Relaxed point defects in Ni2Ge3O8 (C2/m)

Each is one defect in a periodic cell, named by the atoms that it adds and removes. Nearby atoms may have rearranged, and its site needn't be the most stable one. Unless it was free, the lattice is the bulk crystal's, which may come from another functional.

One O vacancy (Ge24Ni16O63), relaxed in r2SCAN+U:
103
Lattice="-1.3573 5.7048 9.6912 2.7146 0 -19.3824 -10.281 0 4.7838" pbc="T T T"
O -3.49 0 -16.445
O 1.312 0 -16.269
Ni -4.704 0 -14.907
Ge -7.435 0 -14.405
Ni -0.774 0 -14.265
O 0.848 1.294 -13.837
O -1.994 0 -12.716
Ge -3.095 1.374 -12.163
O -4.226 0 -11.632
O 0.614 2.847 -11.529
O -4.159 2.851 -11.457
O 0.65 0 -11.409
O -7.032 1.285 -10.508
O -2.246 1.546 -10.443
O -2.231 4.139 -10.443
Ni -5.408 0 -10.054
Ni -0.626 2.839 -10.001
Ge -8.228 0 -9.764
Ge -3.444 2.85 -9.74
Ni -1.459 0 -9.424
Ni -6.269 2.85 -9.447
O 0.152 1.287 -8.98
O -4.65 1.556 -9.032
O -4.64 4.144 -9.029
O 0.106 4.382 -8.968
O -7.503 0 -8.053
O -2.708 2.845 -8.03
O -2.677 0 -7.878
O -7.482 2.858 -7.892
Ge -3.771 1.373 -7.311
Ge -8.568 1.483 -7.331
Ge 1.015 1.462 -7.254
Ge -8.573 4.239 -7.269
Ge 0.951 4.189 -7.29
Ge -3.754 4.331 -7.318
O -4.869 0 -6.746
O -0.094 2.827 -6.682
O -4.823 2.852 -6.604
O -0.045 0 -6.534
O -7.704 1.288 -5.61
O -2.901 1.553 -5.59
O -2.894 4.145 -5.594
O -7.649 4.382 -5.596
Ni -6.086 0 -5.197
Ni -1.296 2.84 -5.119
Ge -8.915 0 -4.907
Ge -4.104 2.85 -4.89
Ni -2.129 0 -4.565
Ni -6.924 2.836 -4.586
O -5.307 1.553 -4.18
O -5.304 4.144 -4.185
O -0.525 1.287 -4.098
O -0.509 4.411 -4.146
O -8.2 0 -3.184
O -3.38 2.853 -3.176
O -8.177 2.845 -3.052
O -3.341 0 -3.015
Ge -4.444 1.373 -2.463
Ge -4.453 4.331 -2.472
O -5.547 0 -1.901
O -5.517 2.853 -1.765
O -0.743 2.858 -1.838
O -0.652 0 -1.584
O -8.395 1.292 -0.756
O -3.589 1.566 -0.752
O -3.603 4.159 -0.752
O -8.389 4.419 -0.817
Ni -6.768 0 -0.349
Ni -1.983 2.866 -0.31
Ge -9.598 0 -0.024
Ge -4.801 2.855 -0.049
Ni -2.788 0 0.238
Ni -7.627 2.855 0.244
O -1.251 1.323 0.723
O -5.998 1.561 0.662
O -6.007 4.149 0.659
O -1.205 4.418 0.711
O -8.867 0 1.68
O -4.065 2.86 1.661
O -4.019 0 1.798
O -8.839 2.847 1.799
Ge -5.111 1.374 2.374
Ge -9.93 1.465 2.422
Ge -0.406 1.516 2.401
Ge -9.925 4.222 2.36
Ge -0.342 4.243 2.437
Ge -5.129 4.331 2.381
O -1.451 2.878 3.009
O -6.18 2.853 3.087
O -9.007 1.322 4.095
O -4.251 1.56 4.097
O -4.258 4.151 4.102
O -9.062 4.417 4.082
Ni -2.654 2.865 4.573
Ge -5.461 2.855 4.801
Ni -8.282 2.868 5.105
O -6.661 1.56 5.506
O -6.664 4.152 5.511
O -1.882 4.418 5.593
O -4.737 2.852 6.515
O -9.535 2.86 6.639
Ge -5.802 4.332 7.228
O -9.752 4.413 8.936
